Relaxed surfaces of V3WB4 (Amm2)

Miller indices refer to the conventional cell with roughly a = 6.0 Å, b = 3.1 Å, c = 8.1 Å. A slab's termination, or an adsorbate's site, needn't be the most stable one. Unless it was free, the lattice is the bulk crystal's, which may come from another functional.

A (211) slab (16 B, 12 V and 4 W atoms), relaxed in RPBE with the first 16 atoms held:
32
Lattice="4.3788 0 0 2.205 8.3785 0 0 0 21.83" pbc="T T F"
B 2.203 2.737 6.17
B 3.304 6.905 6.182
V 2.206 0.51 6.366
V 3.332 4.72 6.4
B 1.208 4.116 6.715
B 2.281 8.256 6.668
W 4.367 2.171 6.776
V 5.46 6.352 6.784
B 1.071 0.741 8.221
B 2.144 4.937 8.213
V 2.233 2.691 8.404
V 3.336 6.847 8.372
W 3.267 0.162 8.822
V 4.365 4.353 8.82
B 4.477 2.107 9.024
B 5.579 6.25 8.979
B 1.037 2.927 10.312
B 2.171 7.102 10.321
V 1.134 0.675 10.522
V 2.231 4.834 10.508
V 3.253 2.329 10.89
W 4.369 6.518 10.907
B 3.381 0.097 11.125
B 4.458 4.238 11.069
V 1.122 2.841 12.517
V 2.22 7.046 12.548
B 4.292 0.924 12.567
B 5.439 5.116 12.686
V 2.157 0.317 12.915
W 3.271 4.481 12.919
B 3.288 2.269 13.121
B 4.383 6.485 13.182

A (211) slab with H added as an adsorbate (32 B, 1 H, 24 V and 8 W atoms), relaxed in RPBE with the first 32 atoms held:
65
Lattice="2.205 8.3785 0 -8.7575 0 0 0 0 21.83" pbc="T T F"
B -4.371 6.483 6.15
B 0.008 6.483 6.15
B -5.463 2.268 6.202
B -1.084 2.268 6.202
V -6.597 0.318 6.417
V -2.219 0.318 6.417
W -5.481 4.482 6.414
W -1.102 4.482 6.414
B -3.313 5.113 6.66
B 1.066 5.113 6.66
B -4.462 0.922 6.768
B -0.083 0.922 6.768
V -7.625 2.838 6.816
V -3.246 2.838 6.816
V -6.532 7.046 6.789
V -2.153 7.046 6.789
B -5.383 0.092 8.213
B -1.005 0.092 8.213
B -4.281 4.235 8.257
B 0.098 4.235 8.257
V -5.495 2.338 8.417
V -1.117 2.338 8.417
W -4.388 6.526 8.415
W -0.009 6.526 8.415
V -7.627 0.676 8.833
V -3.248 0.676 8.833
V -6.524 4.832 8.865
V -2.145 4.832 8.865
B -7.716 2.923 9.024
B -3.337 2.923 9.024
B -6.584 7.104 9.016
B -2.206 7.104 9.016
B -4.28 2.11 10.322
B 0.099 2.109 10.322
B 1.2 6.249 10.355
B -3.177 6.251 10.352
W -5.487 0.16 10.538
W -1.11 0.156 10.536
V -4.391 4.353 10.537
V -0.015 4.352 10.529
V -6.517 2.703 10.904
V -2.136 2.704 10.901
V -5.421 6.857 10.948
V -1.042 6.858 10.931
B -7.693 0.739 11.116
B -3.311 0.744 11.105
B -6.625 4.931 11.13
B -2.243 4.931 11.124
V 1.072 6.348 12.548
V -3.271 6.355 12.547
W -4.378 2.176 12.559
W -0.006 2.181 12.56
B -7.542 4.113 12.594
B -3.162 4.12 12.614
B -6.453 8.276 12.628
B -2.082 8.259 12.664
V -5.403 4.711 12.92
V -1.036 4.728 12.924
V -6.531 0.531 12.96
V -2.164 0.518 12.956
B -1.065 6.909 13.142
B -6.549 2.741 13.153
B -2.166 2.74 13.156
B -5.418 6.932 13.175
H -6.138 6.142 13.947

A (211) slab with H added as an adsorbate (32 B, 1 H, 24 V and 8 W atoms), relaxed in RPBE with the first 32 atoms held:
65
Lattice="2.205 8.3785 0 -8.7575 0 0 0 0 21.83" pbc="T T F"
B -6.554 2.737 6.17
B -2.175 2.737 6.17
B -5.454 6.905 6.182
B -1.075 6.905 6.182
V -6.552 0.51 6.366
V -2.173 0.51 6.366
V -5.425 4.72 6.4
V -1.046 4.72 6.4
B -7.55 4.116 6.715
B -3.171 4.116 6.715
B -6.477 8.256 6.668
B -2.098 8.256 6.668
W -4.391 2.171 6.776
W -0.012 2.171 6.776
V -3.297 6.352 6.784
V 1.081 6.352 6.784
B -7.687 0.741 8.221
B -3.308 0.741 8.221
B -6.613 4.937 8.213
B -2.235 4.937 8.213
V -6.524 2.691 8.404
V -2.145 2.691 8.404
V -5.422 6.847 8.372
V -1.043 6.847 8.372
W -5.49 0.162 8.822
W -1.112 0.162 8.822
V -4.393 4.353 8.82
V -0.014 4.353 8.82
B -4.281 2.107 9.024
B 0.098 2.107 9.024
B -3.178 6.25 8.979
B 1.2 6.25 8.979
B -7.722 2.928 10.312
B -3.343 2.928 10.31
B -6.585 7.102 10.321
B -2.206 7.105 10.325
V -7.624 0.678 10.529
V -3.242 0.678 10.519
V -6.525 4.831 10.508
V -2.147 4.837 10.507
V -5.505 2.329 10.885
V -1.13 2.328 10.884
W -4.386 6.52 10.917
W -0.006 6.517 10.901
B -5.375 0.099 11.125
B -1 0.099 11.12
B -4.29 4.242 11.081
B 0.079 4.237 11.068
B -4.467 0.931 12.55
V -7.643 2.836 12.517
V -3.258 2.831 12.516
V -6.558 7.045 12.545
V -2.141 7.055 12.543
B -0.093 0.926 12.562
B -3.335 5.094 12.632
B 1.047 5.113 12.683
V -6.62 0.336 12.904
V -2.228 0.316 12.906
W -5.505 4.47 12.913
W -1.115 4.48 12.909
B -5.474 2.269 13.116
B -1.102 2.269 13.12
B -4.407 6.459 13.208
B -0.001 6.485 13.182
H -3.692 7.264 13.958

A (211) slab with H added as an adsorbate (32 B, 1 H, 24 V and 8 W atoms), relaxed in RPBE with the first 32 atoms held:
65
Lattice="2.205 8.3785 0 -8.7575 0 0 0 0 21.83" pbc="T T F"
B -6.554 2.737 6.17
B -2.175 2.737 6.17
B -5.454 6.905 6.182
B -1.075 6.905 6.182
V -6.552 0.51 6.366
V -2.173 0.51 6.366
V -5.425 4.72 6.4
V -1.046 4.72 6.4
B -7.55 4.116 6.715
B -3.171 4.116 6.715
B -6.477 8.256 6.668
B -2.098 8.256 6.668
W -4.391 2.171 6.776
W -0.012 2.171 6.776
V -3.297 6.352 6.784
V 1.081 6.352 6.784
B -7.687 0.741 8.221
B -3.308 0.741 8.221
B -6.613 4.937 8.213
B -2.235 4.937 8.213
V -6.524 2.691 8.404
V -2.145 2.691 8.404
V -5.422 6.847 8.372
V -1.043 6.847 8.372
W -5.49 0.162 8.822
W -1.112 0.162 8.822
V -4.393 4.353 8.82
V -0.014 4.353 8.82
B -4.281 2.107 9.024
B 0.098 2.107 9.024
B -3.178 6.25 8.979
B 1.2 6.25 8.979
B -7.72 2.928 10.315
B -3.339 2.926 10.313
B -6.588 7.104 10.32
B -2.21 7.104 10.32
V -7.623 0.679 10.522
V -3.245 0.673 10.523
V -6.525 4.836 10.505
V -2.149 4.833 10.51
V -5.503 2.327 10.885
V -1.124 2.329 10.9
W -4.39 6.519 10.901
W -0.011 6.518 10.905
B -5.378 0.095 11.124
B -0.998 0.097 11.129
B -4.3 4.238 11.062
B 0.088 4.24 11.077
V -7.614 2.844 12.513
V -3.277 2.839 12.515
V -6.539 7.044 12.547
V -2.164 7.041 12.547
B -4.473 0.923 12.566
B -0.1 0.912 12.555
B -3.326 5.121 12.674
B 1.056 5.12 12.654
V -6.605 0.317 12.905
V -2.237 0.299 12.907
W -5.492 4.484 12.905
W -1.127 4.501 12.916
B -1.136 2.237 13.144
B -5.476 2.267 13.119
B -4.381 6.485 13.181
B 0 6.483 13.182
H -0.432 3.02 13.977

A (211) slab with H added as an adsorbate (32 B, 1 H, 24 V and 8 W atoms), relaxed in RPBE with the first 32 atoms held:
65
Lattice="2.205 8.3785 0 -8.7575 0 0 0 0 21.83" pbc="T T F"
B -6.554 2.737 6.17
B -2.175 2.737 6.17
B -5.454 6.905 6.182
B -1.075 6.905 6.182
V -6.552 0.51 6.366
V -2.173 0.51 6.366
V -5.425 4.72 6.4
V -1.046 4.72 6.4
B -7.55 4.116 6.715
B -3.171 4.116 6.715
B -6.477 8.256 6.668
B -2.098 8.256 6.668
W -4.391 2.171 6.776
W -0.012 2.171 6.776
V -3.297 6.352 6.784
V 1.081 6.352 6.784
B -7.687 0.741 8.221
B -3.308 0.741 8.221
B -6.613 4.937 8.213
B -2.235 4.937 8.213
V -6.524 2.691 8.404
V -2.145 2.691 8.404
V -5.422 6.847 8.372
V -1.043 6.847 8.372
W -5.49 0.162 8.822
W -1.112 0.162 8.822
V -4.393 4.353 8.82
V -0.014 4.353 8.82
B -4.281 2.107 9.024
B 0.098 2.107 9.024
B -3.178 6.25 8.979
B 1.2 6.25 8.979
B -7.718 2.926 10.31
B -3.343 2.931 10.314
B -6.586 7.106 10.32
B -2.209 7.103 10.321
V -7.62 0.674 10.517
V -3.241 0.678 10.521
V -6.532 4.836 10.472
V -2.149 4.834 10.511
V -5.503 2.342 10.894
V -1.122 2.33 10.891
W -4.394 6.508 10.918
W -0.005 6.518 10.906
B -5.371 0.097 11.124
B -0.99 0.096 11.127
B -4.297 4.239 11.1
B 0.093 4.24 11.074
V -7.619 2.837 12.511
V -3.244 2.837 12.516
V -6.523 7.044 12.542
V -2.149 7.045 12.545
B -4.458 0.923 12.562
B -0.078 0.923 12.567
B 1.075 5.111 12.642
B -3.315 5.111 12.658
V -6.589 0.315 12.914
V -2.214 0.316 12.916
W -1.098 4.48 12.923
B -5.453 2.258 13.121
B -1.075 2.268 13.118
W -5.477 4.485 13.062
B -4.336 6.495 13.196
B 0.025 6.482 13.173
H -5.305 4.547 14.809

A (211) slab with OH added as an adsorbate (32 B, 1 H, 1 O, 24 V and 8 W atoms), relaxed in RPBE with the first 32 atoms held:
66
Lattice="2.205 8.3785 0 -8.7575 0 0 0 0 21.83" pbc="T T F"
B -6.554 2.737 6.17
B -2.175 2.737 6.17
B -5.454 6.905 6.182
B -1.075 6.905 6.182
V -6.552 0.51 6.366
V -2.173 0.51 6.366
V -5.425 4.72 6.4
V -1.046 4.72 6.4
B -7.55 4.116 6.715
B -3.171 4.116 6.715
B -6.477 8.256 6.668
B -2.098 8.256 6.668
W -4.391 2.171 6.776
W -0.012 2.171 6.776
V -3.297 6.352 6.784
V 1.081 6.352 6.784
B -7.687 0.741 8.221
B -3.308 0.741 8.221
B -6.613 4.937 8.213
B -2.235 4.937 8.213
V -6.524 2.691 8.404
V -2.145 2.691 8.404
V -5.422 6.847 8.372
V -1.043 6.847 8.372
W -5.49 0.162 8.822
W -1.112 0.162 8.822
V -4.393 4.353 8.82
V -0.014 4.353 8.82
B -4.281 2.107 9.024
B 0.098 2.107 9.024
B -3.178 6.25 8.979
B 1.2 6.25 8.979
B -7.727 2.93 10.314
B -3.338 2.925 10.308
B -6.589 7.101 10.321
B -2.206 7.106 10.316
V -7.617 0.676 10.516
V -3.242 0.675 10.514
V -6.534 4.832 10.519
V -2.143 4.831 10.481
V -5.504 2.334 10.889
V -1.126 2.356 10.894
W -4.381 6.516 10.903
W -0.025 6.501 10.92
B -5.369 0.097 11.122
B -0.994 0.097 11.116
B -4.277 4.238 11.074
B 0.073 4.238 11.115
B -0.074 0.916 12.547
V -7.631 2.831 12.519
V -3.238 2.829 12.509
V -6.527 7.041 12.544
V -2.142 7.05 12.529
B -4.46 0.925 12.566
B -3.311 5.103 12.612
B 1.037 5.101 12.639
V -6.59 0.312 12.908
V -2.214 0.328 12.902
W -5.487 4.481 12.905
B -1.076 2.247 13.09
B -5.458 2.268 13.118
W -1.109 4.496 13.216
B -4.345 6.475 13.172
B 0.053 6.525 13.167
O -1.236 4.568 15.129
H -1.096 5.409 15.592

A (211) slab with OH added as an adsorbate (32 B, 1 H, 1 O, 24 V and 8 W atoms), relaxed in RPBE with the first 32 atoms held:
66
Lattice="2.205 8.3785 0 -8.7575 0 0 0 0 21.83" pbc="T T F"
B -4.371 6.483 6.15
B 0.008 6.483 6.15
B -5.463 2.268 6.202
B -1.084 2.268 6.202
V -6.597 0.318 6.417
V -2.219 0.318 6.417
W -5.481 4.482 6.414
W -1.102 4.482 6.414
B -3.313 5.113 6.66
B 1.066 5.113 6.66
B -4.462 0.922 6.768
B -0.083 0.922 6.768
V -7.625 2.838 6.816
V -3.246 2.838 6.816
V -6.532 7.046 6.789
V -2.153 7.046 6.789
B -5.383 0.092 8.213
B -1.005 0.092 8.213
B -4.281 4.235 8.257
B 0.098 4.235 8.257
V -5.495 2.338 8.417
V -1.117 2.338 8.417
W -4.388 6.526 8.415
W -0.009 6.526 8.415
V -7.627 0.676 8.833
V -3.248 0.676 8.833
V -6.524 4.832 8.865
V -2.145 4.832 8.865
B -7.716 2.923 9.024
B -3.337 2.923 9.024
B -6.584 7.104 9.016
B -2.206 7.104 9.016
B -4.282 2.11 10.322
B 0.099 2.111 10.321
B -3.179 6.249 10.362
B 1.198 6.253 10.35
W -5.494 0.155 10.531
W -1.109 0.163 10.535
V -4.394 4.358 10.531
V -0.012 4.354 10.532
V -6.518 2.703 10.897
V -2.14 2.704 10.902
V -5.424 6.858 10.927
V -1.046 6.853 10.98
B -7.69 0.745 11.105
B -3.319 0.738 11.114
B -6.621 4.93 11.116
B -2.246 4.932 11.143
V 1.128 6.359 12.545
W -4.392 2.188 12.558
W 0.003 2.185 12.558
B -7.539 4.12 12.61
B -3.174 4.095 12.551
V -3.315 6.349 12.571
B -2.063 8.3 12.582
B -6.455 8.263 12.656
V -6.54 0.518 12.947
V -5.416 4.731 12.908
V -1.016 4.68 12.935
V -2.146 0.538 12.953
B -5.44 6.912 13.145
B -6.544 2.74 13.161
B -2.173 2.741 13.157
B -0.999 6.99 13.252
O -1.818 6.143 14.239
H -1.764 6.39 15.176
